Relaxed point defects in BBe4O4N (R3m)

Each is one defect in a periodic cell, named by the atoms that it adds and removes. Nearby atoms may have rearranged, and its site needn't be the most stable one. Unless it was free, the lattice is the bulk crystal's, which may come from another functional.

Cl in place of one O atom (B13Be52ClN13O51, charge +1), loosely relaxed in r2SCAN:
130
Lattice="-6.6083 -6.8676 0 2.6433 -9.1568 0 0 -1.5261 10.9387" pbc="T T T"
B -3.962 -11.428 0.014
B -2.644 -9.156 0
B -0.025 -9.168 0.011
B -3.952 -6.88 0.01
O -3.966 -16.025 1.583
O -2.64 -13.733 1.586
O -1.324 -11.45 1.596
O -3.97 -11.435 1.6
O -5.289 -9.156 1.59
O -2.645 -9.155 1.607
O -0.012 -9.164 1.595
O -3.954 -6.868 1.593
O -1.323 -6.865 1.589
O 1.317 -6.868 1.585
O -2.64 -4.576 1.581
O 0.001 -4.583 1.582
O -1.321 -2.291 1.582
Be -3.966 -14.495 2.141
Be 1.317 -9.925 2.143
Be -5.283 -7.632 2.144
Be -0.01 -7.629 2.147
Be -3.954 -5.335 2.146
Be -0.002 -3.061 2.141
Be -2.645 -12.206 2.16
Be -3.969 -9.913 2.167
Be -1.329 -9.926 2.166
Be -2.638 -7.63 2.165
Be -1.322 -5.339 2.151
Be 1.318 -5.341 2.158
Be -2.641 -3.052 2.153
O -3.964 -14.499 3.757
O -2.643 -12.21 3.779
O 0.002 -12.204 3.774
O -3.968 -9.918 3.785
O -1.326 -9.921 3.784
O 1.323 -9.92 3.759
O -5.289 -7.63 3.759
O -2.646 -7.631 3.781
O -0.015 -7.624 3.759
O -3.952 -5.33 3.758
O -1.322 -5.341 3.771
O 1.321 -5.347 3.776
O 0.001 -3.069 3.757
Be -3.965 -12.973 4.347
Be -0.001 -10.681 4.347
Be 1.296 -8.38 4.295
Be -5.261 -6.09 4.296
Be -2.639 -6.102 4.347
Be -0.005 -6.101 4.348
Be -1.324 -3.82 4.345
Be -0.001 -1.557 4.296
Be -1.316 -12.965 4.351
Be -5.286 -10.691 4.351
Be -2.647 -10.684 4.36
Be -3.967 -8.392 4.351
Be -1.328 -8.394 4.354
O -2.622 -15.249 5.92
O 1.301 -8.381 5.92
O -0.001 -1.552 5.921
O -3.963 -12.976 5.975
O -1.318 -12.967 5.977
O -5.287 -10.689 5.977
O -2.645 -10.683 5.984
O 0.001 -10.68 5.976
O -3.97 -8.394 5.978
O -1.328 -8.393 5.978
O -2.642 -6.104 5.972
O -0.002 -6.103 5.973
O -1.324 -3.817 5.971
Be -3.965 -16.025 6.213
Be -2.636 -13.719 6.541
Be -5.277 -9.172 6.542
Be -0.018 -9.159 6.54
Be -3.948 -6.872 6.541
Be -1.321 -6.865 6.549
Be 1.317 -6.85 6.539
Be -2.642 -4.581 6.549
Be -0.005 -4.578 6.549
Be -1.336 -2.302 6.54
Be -3.964 -11.449 6.555
Be -1.322 -11.443 6.554
Be -2.647 -9.158 6.556
Cl -3.964 -16.024 8.174
O -2.621 -13.696 8.184
O -3.961 -11.455 8.186
O 1.284 -11.482 8.182
O -1.319 -11.437 8.185
O -5.264 -9.196 8.184
O -2.654 -9.157 8.186
O -0.047 -9.158 8.183
O -3.916 -6.879 8.183
O -1.304 -6.865 8.175
O 1.308 -6.819 8.182
O -2.65 -4.595 8.176
O -0.011 -4.565 8.176
Be -0.029 -12.255 8.764
Be -5.313 -12.164 8.765
Be -2.622 -12.175 8.767
Be -3.946 -9.957 8.767
Be -1.365 -9.919 8.766
Be -2.591 -7.631 8.764
Be -0.003 -7.619 8.766
Be -3.954 -5.345 8.769
Be -1.322 -5.342 8.756
Be -0.011 -3.06 8.766
Be -3.963 -14.192 8.87
Be 1.054 -10.071 8.869
Be -5.022 -7.785 8.869
N -3.97 -14.479 10.518
N -1.317 -14.498 10.495
N -5.285 -12.206 10.5
N -2.643 -12.2 10.5
N -0.008 -12.215 10.499
N -3.959 -9.926 10.499
N -1.331 -9.92 10.498
N 1.301 -9.936 10.517
N -5.269 -7.635 10.517
N -2.64 -7.637 10.497
N 0.002 -7.631 10.49
N -1.321 -5.339 10.487
N 0.002 -3.052 10.491
B -2.633 -15.249 10.93
B -1.328 -12.972 10.928
B -5.287 -10.684 10.924
B -1.321 -8.393 10.925
B 1.307 -8.392 10.93
B -2.635 -6.107 10.915
B -0.004 -6.103 10.916
B -1.324 -3.818 10.916
B 0 -1.538 10.928

Cl in place of one O atom (B13Be52ClN13O51, charge -1), loosely relaxed in r2SCAN:
130
Lattice="-6.6083 -6.8676 0 2.6433 -9.1568 0 0 -1.5261 10.9387" pbc="T T T"
B -2.633 -9.156 0.004
B -0.015 -9.162 0.015
B -3.95 -6.878 0.012
O -3.966 -16.015 1.592
O -2.633 -13.732 1.609
O -1.316 -11.446 1.617
O -0.012 -9.158 1.609
O -5.287 -9.137 1.613
O -2.644 -9.136 1.627
O -3.954 -6.86 1.606
O -1.324 -6.857 1.599
O 1.309 -6.866 1.609
O -2.641 -4.568 1.591
O -0.007 -4.578 1.604
O -1.32 -2.285 1.593
O -3.966 -11.434 1.849
Be -3.965 -14.472 2.137
Be 1.32 -9.92 2.141
Be -5.282 -7.629 2.148
Be -0.006 -7.617 2.149
Be -3.96 -5.321 2.148
Be 0.012 -3.06 2.138
Be -2.682 -12.18 2.174
Be -0.003 -12.201 2.156
Be -3.967 -9.952 2.179
Be -1.342 -9.926 2.165
Be -2.641 -7.628 2.17
Be -1.316 -5.331 2.153
Be 1.357 -5.313 2.168
O -3.967 -14.492 3.761
O -2.619 -12.217 3.833
O 0.013 -12.203 3.781
O -3.966 -9.887 3.838
O -1.32 -9.916 3.791
O 1.322 -9.919 3.759
O -5.288 -7.621 3.768
O -2.647 -7.619 3.796
O -0.022 -7.627 3.766
O 1.298 -5.356 3.827
O -3.948 -5.33 3.767
O -1.33 -5.338 3.779
O 0.002 -3.064 3.76
Be 1.298 -8.378 4.29
Be -5.267 -6.083 4.293
Be 0.002 -1.555 4.296
Be -3.965 -12.959 4.354
Be -1.309 -12.961 4.36
Be -5.282 -10.69 4.354
Be -2.647 -10.681 4.364
Be -0.002 -10.682 4.354
Be -3.967 -8.386 4.37
Be -1.332 -8.393 4.359
Be -2.641 -6.096 4.357
Be -0.012 -6.099 4.356
Be -1.316 -3.817 4.352
O -2.622 -15.257 5.903
O 1.297 -8.392 5.9
O -0.002 -1.553 5.914
O -3.963 -12.976 5.977
O -1.299 -12.967 5.972
O -5.295 -10.68 5.971
O -2.632 -10.671 5.98
O 0.006 -10.68 5.978
O -3.972 -8.384 5.998
O -1.329 -8.389 5.984
O -2.644 -6.102 5.981
O -0.02 -6.104 5.967
O -1.321 -3.819 5.973
Be -3.967 -16.028 6.231
Be -2.623 -13.724 6.528
Be -3.963 -11.429 6.534
Be -0.018 -9.161 6.549
Be 1.304 -6.858 6.524
Be -1.333 -2.306 6.548
Be -1.328 -11.448 6.578
Be -5.283 -9.172 6.552
Be -2.647 -9.158 6.568
Be -3.954 -6.865 6.555
Be -1.321 -6.861 6.563
Be -2.638 -4.577 6.564
Be 0.005 -4.583 6.571
O -2.56 -13.744 8.105
O -3.958 -11.356 8.103
O 1.245 -6.871 8.102
Cl -3.971 -16.001 8.164
O 1.286 -11.486 8.182
O -1.323 -11.442 8.179
O -5.273 -9.175 8.188
O -0.056 -9.176 8.184
O -2.647 -9.141 8.191
O -3.915 -6.885 8.189
O -1.318 -6.864 8.181
O -2.633 -4.595 8.182
O -0.003 -4.568 8.169
Be -5.141 -12.255 8.815
Be -2.799 -12.267 8.825
Be -0.053 -12.247 8.766
Be -3.95 -9.932 8.761
Be -1.375 -9.948 8.773
Be -2.595 -7.627 8.774
Be -0.005 -7.625 8.754
Be -3.952 -5.34 8.76
Be -1.291 -5.333 8.761
Be -0.001 -3.082 8.767
Be -3.963 -13.985 8.9
Be 1.074 -10.065 8.863
Be -5.054 -7.761 8.869
B -3.967 -12.92 10.302
N -3.965 -14.542 10.534
N -1.33 -14.489 10.496
N -2.585 -12.15 10.53
N -0.004 -12.206 10.505
N -5.349 -12.149 10.519
N -3.96 -9.921 10.506
N -1.315 -9.905 10.512
N 1.299 -9.931 10.521
N -5.266 -7.645 10.525
N -2.636 -7.626 10.503
N 0.01 -7.619 10.489
N -1.33 -5.33 10.496
N -0.01 -3.039 10.498
B -2.66 -15.244 10.927
B -1.338 -12.951 10.93
B -5.3 -10.683 10.931
B -1.309 -8.382 10.923
B 1.338 -8.376 10.929
B -2.645 -6.091 10.916
B 0.009 -6.079 10.92
B -1.33 -3.808 10.916
B -0.006 -1.534 10.925

Cl in place of one O atom (B13Be52ClN13O51, atomic moments summing to 0.6 μB), loosely relaxed in r2SCAN:
130
Lattice="-6.6083 -6.8676 0 2.6433 -9.1568 0 0 -1.5261 10.9387" pbc="T T T"
B -2.645 -13.726 0.004
B -2.642 -9.156 0.005
B -0.021 -9.165 0.016
B -3.947 -6.878 0.02
B 1.318 -6.856 0.001
O -3.966 -16.022 1.587
O -2.636 -13.734 1.603
O -1.321 -11.446 1.603
O -0.011 -9.161 1.603
O -5.288 -9.149 1.598
O -2.645 -9.15 1.611
O -3.954 -6.863 1.607
O -1.326 -6.864 1.596
O 1.313 -6.869 1.599
O -2.636 -4.573 1.59
O -0.001 -4.579 1.59
O -1.321 -2.289 1.586
O -3.967 -11.437 1.806
Be -3.966 -14.483 2.141
Be 1.319 -9.923 2.143
Be -5.282 -7.633 2.147
Be -0.008 -7.621 2.15
Be 0.008 -3.061 2.139
Be -2.678 -12.184 2.176
Be -0.003 -12.205 2.152
Be -3.967 -9.951 2.18
Be -1.338 -9.927 2.164
Be -2.642 -7.634 2.168
Be -3.957 -5.325 2.15
Be -1.313 -5.337 2.152
Be 1.353 -5.319 2.171
O -3.966 -14.493 3.761
O -2.624 -12.216 3.823
O 0.009 -12.202 3.776
O -3.967 -9.894 3.828
O -1.324 -9.918 3.788
O 1.321 -9.919 3.76
O -5.287 -7.624 3.766
O -2.647 -7.623 3.79
O -0.02 -7.627 3.765
O 1.303 -5.353 3.818
O -3.948 -5.33 3.766
O -1.326 -5.338 3.776
O 0.002 -3.065 3.76
Be -0.003 -10.681 4.347
Be 1.298 -8.377 4.292
Be -5.264 -6.084 4.294
Be -1.32 -3.816 4.345
Be 0.001 -1.553 4.294
Be -3.965 -12.962 4.353
Be -1.311 -12.962 4.357
Be -5.282 -10.69 4.355
Be -2.649 -10.682 4.365
Be -3.967 -8.388 4.364
Be -1.332 -8.393 4.354
Be -2.639 -6.098 4.352
Be -0.009 -6.1 4.354
O -2.622 -15.249 5.914
O 1.298 -8.383 5.911
O -0.001 -1.55 5.918
O -3.964 -12.975 5.982
O -1.305 -12.965 5.978
O -5.292 -10.681 5.982
O -2.639 -10.675 5.99
O 0.004 -10.675 5.976
O -3.971 -8.382 5.993
O -1.331 -8.389 5.982
O -2.641 -6.1 5.979
O -0.014 -6.1 5.974
O -1.322 -3.813 5.971
Be -3.966 -16.023 6.224
Be -2.629 -13.718 6.534
Be 1.309 -11.455 6.543
Be -3.964 -11.439 6.546
Be -5.28 -9.167 6.549
Be -0.018 -9.155 6.544
Be -3.951 -6.863 6.549
Be 1.309 -6.851 6.532
Be -1.321 -11.441 6.558
Be -2.649 -9.154 6.563
Be -1.322 -6.862 6.558
Be -2.639 -4.576 6.556
Be -0.004 -4.576 6.553
O -2.587 -13.702 8.146
O 1.271 -6.828 8.144
Cl -3.969 -15.993 8.166
O 1.287 -11.476 8.183
O -3.96 -11.416 8.152
O -1.319 -11.433 8.178
O -5.268 -9.184 8.189
O -0.052 -9.162 8.184
O -2.652 -9.148 8.191
O -3.916 -6.877 8.188
O -1.313 -6.86 8.181
O -2.639 -4.589 8.18
O -0.009 -4.559 8.169
Be -5.284 -12.177 8.762
Be -2.652 -12.188 8.769
Be -0.034 -12.246 8.769
Be -3.948 -9.945 8.768
Be -1.367 -9.923 8.774
Be -2.594 -7.626 8.773
Be -0.004 -7.619 8.763
Be -3.953 -5.339 8.765
Be -1.312 -5.334 8.764
Be -0.009 -3.06 8.772
Be -3.964 -14.054 8.9
Be 1.068 -10.059 8.87
Be -5.042 -7.767 8.871
N -3.966 -14.522 10.533
N -1.327 -14.498 10.492
B -3.965 -12.947 10.482
N -5.324 -12.172 10.487
N -2.605 -12.175 10.494
N -0.009 -12.211 10.502
N -3.957 -9.918 10.5
N -1.325 -9.912 10.506
N 1.299 -9.931 10.525
N -5.262 -7.643 10.523
N -2.637 -7.629 10.501
N 0.003 -7.623 10.49
N -1.327 -5.336 10.493
N -0.001 -3.046 10.498
B -1.332 -12.97 10.934
B -5.286 -10.681 10.933
B -1.316 -8.387 10.929
B -2.644 -6.098 10.923
B 0.002 -6.091 10.924
B -1.327 -3.812 10.917
B -0.002 -1.534 10.929

Cl in place of one O atom (B13Be52ClN13O51, charge -3), loosely relaxed in r2SCAN:
130
Lattice="-6.6083 -6.8676 0 2.6433 -9.1568 0 0 -1.5261 10.9387" pbc="T T T"
B -1.315 -11.439 0.001
O -2.537 -13.746 1.534
O -3.954 -11.34 1.511
O 1.223 -6.871 1.529
O -1.31 -11.432 1.571
O -5.263 -9.175 1.626
O -0.063 -9.172 1.624
O -2.645 -9.142 1.594
O -3.905 -6.889 1.63
O -1.318 -6.861 1.587
O -2.632 -4.591 1.585
O -0.019 -4.554 1.562
O -1.361 -2.325 1.616
Cl -3.971 -15.972 1.688
Be -0.053 -12.236 2.139
Be -1.366 -9.952 2.147
Be -3.953 -9.919 2.142
Be -0.007 -7.636 2.139
Be -3.946 -5.352 2.14
Be -1.283 -5.328 2.132
Be 0.001 -3.07 2.139
Be -2.599 -7.627 2.15
Be -2.934 -12.353 2.305
Be -4.99 -12.346 2.298
Be 1.107 -10.041 2.262
Be -5.088 -7.74 2.269
Be -3.964 -14.019 2.361
O 0 -12.22 3.781
O -3.95 -9.927 3.789
O -1.326 -9.899 3.791
O -2.621 -7.631 3.785
O 0.009 -7.617 3.781
O -3.972 -5.339 3.784
O -1.342 -5.34 3.767
O -0.011 -3.024 3.777
O -3.965 -14.567 3.942
O -2.534 -12.131 3.894
O 1.261 -9.956 3.857
O -5.228 -7.67 3.861
O 1.208 -5.258 3.873
Be -3.968 -12.927 4.028
Be -2.648 -6.097 4.349
Be -1.319 -3.817 4.332
Be -1.31 -12.966 4.389
Be -5.309 -10.659 4.374
Be -2.625 -10.665 4.401
Be -0.045 -10.706 4.386
Be -3.919 -8.412 4.392
Be -1.3 -8.384 4.358
Be 1.314 -8.397 4.395
Be -5.281 -6.111 4.398
Be -0.019 -6.084 4.376
Be -0.007 -1.522 4.368
O -1.321 -3.822 5.945
O -2.617 -15.257 5.998
O -3.966 -12.959 6.034
O -1.309 -12.976 6.008
O -5.287 -10.666 5.977
O -2.644 -10.661 6.017
O -0.031 -10.687 5.979
O -3.933 -8.389 5.983
O -1.321 -8.386 5.976
O 1.296 -8.391 5.996
O -2.635 -6.101 5.967
O -0.014 -6.107 5.99
O -0.001 -1.517 5.98
Be -3.966 -15.988 6.537
Be 1.3 -11.455 6.517
Be -5.263 -9.157 6.532
Be -2.668 -13.719 6.564
Be -3.972 -11.464 6.56
Be -1.334 -11.449 6.578
Be -0.001 -9.154 6.583
Be -2.632 -9.148 6.583
Be -3.959 -6.86 6.583
Be -1.318 -6.863 6.567
Be 1.339 -6.847 6.558
Be -2.637 -4.581 6.562
Be 0.003 -4.571 6.565
O -3.964 -15.924 8.094
O 1.24 -11.49 8.073
O -5.202 -9.195 8.085
O -0.005 -4.577 8.149
O -2.633 -13.72 8.195
O -3.961 -11.447 8.189
O -1.335 -11.441 8.186
O -2.625 -9.149 8.189
O -0.014 -9.147 8.16
O -3.946 -6.858 8.16
O -1.324 -6.862 8.174
O 1.311 -6.851 8.189
O -2.644 -4.586 8.17
Be -0.013 -12.219 8.736
Be -3.948 -9.925 8.734
Be -1.301 -5.322 8.749
Be -3.969 -14.472 8.761
Be -5.315 -12.186 8.751
Be -2.645 -12.207 8.768
Be 1.52 -10.032 8.788
Be -1.29 -9.905 8.756
Be -5.487 -7.743 8.791
Be -2.661 -7.612 8.751
Be 0.004 -7.644 8.755
Be -3.968 -5.363 8.755
Be -0.001 -2.814 8.783
B -0.004 -1.528 10.2
N -3.956 -14.5 10.498
N -1.304 -14.479 10.475
N -5.291 -12.206 10.473
N -2.634 -12.194 10.477
N 0.013 -12.196 10.473
N -3.975 -9.913 10.478
N -1.333 -9.917 10.489
N 1.25 -9.886 10.468
N -5.213 -7.608 10.468
N -2.634 -7.625 10.484
N -0.021 -7.617 10.475
N -1.332 -5.339 10.481
N 0 -3.124 10.485
B -2.611 -15.274 10.92
B -3.968 -12.952 10.919
B -5.307 -10.691 10.875
B -2.651 -10.677 10.898
B 0.007 -10.67 10.871
B -3.965 -8.381 10.867
B -1.322 -8.386 10.896
B 1.294 -8.397 10.915
B -2.644 -6.094 10.898
B -0.004 -6.1 10.937
B -1.312 -3.817 10.883

Cl in place of one O atom (B13Be52ClN13O51, charge -2, atomic moments summing to 0.6 μB), loosely relaxed in r2SCAN:
130
Lattice="-6.6083 -6.8676 0 2.6433 -9.1568 0 0 -1.5261 10.9387" pbc="T T T"
O -3.957 -11.382 1.546
O -2.559 -13.722 1.568
O -1.343 -11.452 1.606
O -5.263 -9.181 1.63
O -2.648 -9.151 1.597
O -0.062 -9.179 1.631
O -3.905 -6.89 1.631
O -1.312 -6.867 1.591
O 1.248 -6.846 1.565
O -2.631 -4.596 1.594
O 0.015 -4.574 1.598
O -1.363 -2.33 1.629
Cl -3.971 -15.964 1.691
Be -0.002 -7.64 2.149
Be -1.295 -5.341 2.145
Be -2.749 -12.252 2.221
Be -0.041 -12.244 2.156
Be -3.953 -9.925 2.153
Be -1.365 -9.94 2.162
Be -2.599 -7.632 2.158
Be -3.949 -5.359 2.151
Be 1.421 -5.37 2.209
Be -0.001 -3.057 2.154
Be 1.112 -10.042 2.273
Be -5.086 -7.742 2.273
Be -3.962 -14.03 2.355
O -0.007 -12.224 3.789
O -3.951 -9.927 3.793
O -1.33 -9.912 3.797
O -2.62 -7.635 3.789
O 0.009 -7.624 3.784
O -3.968 -5.343 3.788
O -1.331 -5.345 3.773
O 1.263 -5.292 3.842
O -0.007 -3.037 3.785
O -3.963 -14.506 3.925
O -2.585 -12.163 3.863
O 1.267 -9.955 3.863
O -5.233 -7.666 3.864
Be -3.967 -12.933 4.307
Be -1.321 -3.822 4.345
Be -1.316 -12.973 4.386
Be -5.301 -10.667 4.371
Be -2.632 -10.672 4.397
Be -0.041 -10.707 4.398
Be -3.921 -8.411 4.398
Be -1.303 -8.39 4.367
Be 1.315 -8.397 4.39
Be -5.278 -6.109 4.392
Be -2.643 -6.104 4.357
Be -0.01 -6.093 4.372
Be -0.004 -1.528 4.378
O -2.622 -15.257 5.992
O -3.966 -12.956 5.999
O -1.316 -12.977 6.004
O -5.285 -10.678 5.973
O -2.645 -10.671 6.012
O -0.028 -10.69 5.987
O -3.934 -8.394 5.987
O -1.318 -8.391 5.981
O 1.303 -8.39 5.99
O -2.635 -6.105 5.972
O -0.007 -6.109 5.984
O -1.323 -3.826 5.952
O 0 -1.524 5.985
Be -3.965 -15.998 6.539
Be 1.301 -11.46 6.527
Be -5.264 -9.161 6.536
Be -2.651 -13.732 6.571
Be -3.972 -11.446 6.57
Be -1.33 -11.45 6.583
Be -2.63 -9.151 6.585
Be 0.002 -9.159 6.586
Be -3.959 -6.867 6.585
Be -1.318 -6.867 6.568
Be 1.323 -6.861 6.565
Be -2.637 -4.586 6.565
Be 0 -4.573 6.569
O -3.964 -15.931 8.095
O 1.24 -11.496 8.084
O -5.203 -9.203 8.09
O -2.636 -13.722 8.189
O -3.959 -11.455 8.187
O -1.335 -11.445 8.192
O -2.624 -9.155 8.192
O -0.007 -9.153 8.165
O -3.95 -6.864 8.165
O -1.321 -6.867 8.178
O 1.316 -6.853 8.183
O -2.646 -4.592 8.176
O -0.004 -4.582 8.154
Be -5.315 -12.188 8.749
Be -0.014 -12.224 8.74
Be -3.947 -9.927 8.739
Be -1.301 -5.328 8.748
Be -3.968 -14.481 8.753
Be -2.644 -12.209 8.767
Be 1.514 -10.034 8.789
Be -1.29 -9.909 8.76
Be -5.484 -7.747 8.793
Be -2.661 -7.619 8.753
Be 0.005 -7.65 8.75
Be -3.968 -5.371 8.753
Be -0.001 -2.821 8.789
B -0.004 -1.531 10.208
N -3.96 -14.507 10.496
N -1.308 -14.485 10.484
N -5.285 -12.219 10.481
N -2.635 -12.207 10.487
N 0.01 -12.205 10.489
N -3.976 -9.919 10.487
N -1.335 -9.918 10.497
N 1.251 -9.891 10.482
N -5.216 -7.605 10.481
N -2.633 -7.628 10.492
N -0.01 -7.619 10.481
N -1.324 -5.35 10.493
N -0.001 -3.129 10.497
B -2.618 -15.276 10.911
B -3.964 -12.967 10.914
B -1.315 -12.973 10.918
B -5.306 -10.696 10.879
B -2.651 -10.682 10.902
B 0 -10.672 10.881
B -3.965 -8.383 10.872
B -1.32 -8.388 10.9
B 1.299 -8.406 10.906
B -2.641 -6.102 10.904
B 0.002 -6.106 10.915
B -1.31 -3.826 10.887

Cl in place of one O atom (B13Be52ClN13O51, charge +1), relaxed in HSE06:
130
Lattice="-6.6083 -6.8676 0 2.6433 -9.1568 0 0 -1.5261 10.9387" pbc="T T T"
B -3.968 -11.425 0.02
B -0.02 -9.17 0.017
B -3.947 -6.877 0.017
O -3.966 -16.025 1.578
O -2.642 -13.734 1.581
O -3.968 -11.437 1.599
O -1.324 -11.449 1.588
O -5.289 -9.155 1.583
O -2.645 -9.157 1.592
O -0.011 -9.164 1.593
O -3.956 -6.87 1.593
O -1.322 -6.867 1.583
O 1.319 -6.868 1.581
O -2.64 -4.576 1.58
O -0.001 -4.581 1.579
O -1.323 -2.292 1.58
Be -3.966 -14.497 2.14
Be 1.318 -9.926 2.142
Be -5.286 -7.633 2.143
Be -0.009 -7.629 2.144
Be -3.956 -5.335 2.143
Be -1.321 -5.341 2.148
Be -0.001 -3.058 2.138
Be -2.643 -12.207 2.158
Be -3.968 -9.912 2.161
Be -1.331 -9.926 2.161
Be -2.638 -7.634 2.159
Be 1.317 -5.34 2.154
Be -2.644 -3.052 2.15
O -3.966 -14.496 3.757
O -2.644 -12.209 3.777
O 0.003 -12.207 3.773
O -3.967 -9.92 3.78
O -1.324 -9.92 3.78
O 1.319 -9.921 3.759
O -5.285 -7.63 3.76
O -2.647 -7.629 3.777
O -0.013 -7.626 3.758
O -3.953 -5.333 3.758
O -1.322 -5.342 3.769
O 1.321 -5.346 3.774
O 0 -3.067 3.756
Be -3.965 -12.971 4.347
Be -1.317 -12.966 4.348
Be -5.287 -10.69 4.349
Be -0.003 -10.684 4.347
Be -3.965 -8.395 4.349
Be 1.298 -8.382 4.297
Be -5.264 -6.09 4.297
Be -2.639 -6.102 4.347
Be -0.005 -6.102 4.346
Be -1.323 -3.82 4.345
Be -0.001 -1.554 4.296
Be -2.645 -10.683 4.357
Be -1.33 -8.394 4.351
O -2.621 -15.248 5.922
O 1.299 -8.381 5.922
O -0.001 -1.552 5.921
O -3.964 -12.975 5.975
O -1.317 -12.968 5.975
O -5.287 -10.69 5.975
O -2.644 -10.683 5.982
O 0.001 -10.68 5.976
O -3.969 -8.393 5.977
O -1.328 -8.391 5.976
O -2.64 -6.103 5.973
O -0.003 -6.102 5.971
O -1.323 -3.819 5.971
Be -3.965 -16.024 6.218
Be -2.637 -13.717 6.54
Be -5.276 -9.172 6.54
Be -0.02 -9.16 6.541
Be -3.947 -6.872 6.54
Be 1.316 -6.849 6.539
Be -0.004 -4.578 6.55
Be -1.337 -2.303 6.539
Be -3.964 -11.447 6.554
Be -1.323 -11.443 6.554
Be -2.647 -9.159 6.554
Be -1.32 -6.865 6.55
Be -2.642 -4.581 6.55
Cl -3.966 -16.025 8.174
O -2.621 -13.695 8.183
O -3.96 -11.455 8.184
O 1.291 -11.483 8.181
O -1.318 -11.437 8.184
O -5.263 -9.196 8.182
O -2.654 -9.158 8.184
O -0.047 -9.158 8.183
O -3.917 -6.875 8.182
O -1.307 -6.865 8.177
O 1.304 -6.822 8.182
O -2.648 -4.593 8.178
O -0.01 -4.567 8.177
Be -0.026 -12.25 8.766
Be -5.31 -12.166 8.767
Be -2.622 -12.174 8.771
Be -3.947 -9.957 8.771
Be -1.365 -9.919 8.771
Be -2.595 -7.632 8.766
Be -0.006 -7.62 8.771
Be -3.953 -5.342 8.772
Be -1.322 -5.342 8.761
Be -0.007 -3.063 8.771
Be -3.965 -14.194 8.87
Be 1.057 -10.071 8.87
Be -5.024 -7.783 8.87
N -3.967 -14.476 10.524
N -1.32 -14.501 10.497
N -5.287 -12.201 10.501
N -2.645 -12.205 10.507
N -0.009 -12.215 10.501
N -3.961 -9.921 10.505
N -1.325 -9.922 10.505
N 1.303 -9.932 10.522
N -5.267 -7.64 10.522
N -2.636 -7.635 10.499
N 0.002 -7.629 10.496
N -1.322 -5.341 10.492
N -0.003 -3.052 10.495
B -2.633 -15.254 10.934
B -1.327 -12.975 10.929
B -5.289 -10.68 10.926
B -2.644 -10.683 10.933
B -1.32 -8.394 10.926
B 1.309 -8.389 10.934
B -2.638 -6.106 10.922
B -0.003 -6.101 10.922
B -1.327 -3.819 10.922
B -0.001 -1.539 10.932

Cl in place of one O atom (B13Be52ClN13O51, atomic moments summing to 0.6 μB), loosely relaxed in HSE06:
130
Lattice="-6.6083 -6.8676 0 2.6433 -9.1568 0 0 -1.5261 10.9387" pbc="T T T"
B -2.645 -13.724 0.002
B -2.643 -9.156 0.003
B -0.018 -9.164 0.017
B -3.949 -6.876 0.018
B 1.32 -6.857 0.002
O -3.966 -16.021 1.581
O -2.636 -13.734 1.592
O -1.323 -11.447 1.593
O -2.645 -9.151 1.6
O -0.012 -9.161 1.595
O -5.287 -9.15 1.587
O -3.954 -6.867 1.596
O -1.322 -6.862 1.587
O 1.313 -6.867 1.591
O -2.639 -4.572 1.582
O 0 -4.579 1.581
O -1.321 -2.288 1.581
O -3.967 -11.438 1.82
Be -3.966 -14.482 2.138
Be -0.005 -12.204 2.15
Be 1.318 -9.922 2.14
Be -5.282 -7.635 2.143
Be -0.007 -7.622 2.147
Be -3.958 -5.328 2.146
Be -1.314 -5.335 2.148
Be 0.009 -3.061 2.135
Be -2.677 -12.186 2.179
Be -3.967 -9.951 2.181
Be -1.339 -9.928 2.16
Be -2.639 -7.635 2.162
Be 1.352 -5.319 2.174
O -3.967 -14.492 3.76
O -2.622 -12.217 3.825
O 0.009 -12.203 3.775
O -3.967 -9.891 3.828
O -1.325 -9.919 3.784
O 1.321 -9.919 3.758
O -5.287 -7.623 3.762
O -2.646 -7.623 3.785
O -0.019 -7.627 3.763
O 1.3 -5.355 3.822
O -3.95 -5.332 3.763
O -1.326 -5.338 3.773
O 0.003 -3.064 3.757
Be -0.003 -10.681 4.346
Be 1.298 -8.377 4.295
Be -5.266 -6.084 4.296
Be -1.319 -3.816 4.344
Be 0.002 -1.552 4.296
Be -3.965 -12.961 4.356
Be -1.31 -12.964 4.359
Be -5.281 -10.689 4.356
Be -2.65 -10.683 4.365
Be -3.967 -8.386 4.364
Be -1.332 -8.394 4.354
Be -2.639 -6.098 4.351
Be -0.011 -6.101 4.356
O -2.621 -15.248 5.916
O 1.297 -8.382 5.914
O -0.001 -1.55 5.92
O -3.964 -12.973 5.986
O -1.305 -12.965 5.98
O -5.291 -10.682 5.983
O -2.639 -10.676 5.99
O 0.004 -10.676 5.975
O -3.97 -8.383 5.994
O -1.329 -8.389 5.982
O -2.642 -6.099 5.979
O -0.016 -6.101 5.977
O -1.322 -3.813 5.972
Be -3.966 -16.023 6.229
Be -2.629 -13.717 6.536
Be 1.309 -11.455 6.543
Be -3.964 -11.437 6.55
Be -5.278 -9.167 6.549
Be -0.018 -9.157 6.544
Be -3.951 -6.865 6.549
Be 1.308 -6.85 6.534
Be -1.321 -11.441 6.559
Be -2.648 -9.155 6.564
Be -1.324 -6.862 6.559
Be -2.638 -4.576 6.558
Be -0.004 -4.576 6.554
O -2.586 -13.704 8.149
O 1.27 -6.83 8.148
Cl -3.969 -15.993 8.172
O 1.291 -11.477 8.183
O -3.96 -11.419 8.158
O -1.316 -11.432 8.179
O -5.27 -9.184 8.19
O -0.049 -9.16 8.184
O -2.651 -9.15 8.192
O -3.917 -6.874 8.189
O -1.314 -6.861 8.184
O -2.64 -4.587 8.183
O -0.013 -4.558 8.171
Be -5.288 -12.177 8.761
Be -2.648 -12.188 8.768
Be -0.03 -12.243 8.771
Be -3.949 -9.943 8.77
Be -1.363 -9.922 8.775
Be -2.598 -7.627 8.773
Be -0.007 -7.619 8.767
Be -3.952 -5.338 8.769
Be -1.314 -5.335 8.766
Be -0.008 -3.061 8.775
Be -3.964 -14.059 8.897
Be 1.073 -10.058 8.868
Be -5.045 -7.765 8.87
N -3.966 -14.517 10.531
N -1.326 -14.496 10.497
B -3.966 -12.946 10.502
N -5.322 -12.175 10.485
N -2.609 -12.177 10.493
N -0.007 -12.21 10.506
N -3.96 -9.919 10.504
N -1.324 -9.914 10.509
N 1.301 -9.931 10.527
N -5.266 -7.641 10.526
N -2.637 -7.628 10.502
N 0.005 -7.624 10.495
N -1.325 -5.336 10.496
N -0.004 -3.046 10.501
B -1.331 -12.968 10.933
B -5.288 -10.682 10.931
B -1.317 -8.388 10.929
B -2.642 -6.097 10.924
B 0.003 -6.094 10.924
B -1.328 -3.813 10.922
B -0.002 -1.535 10.933
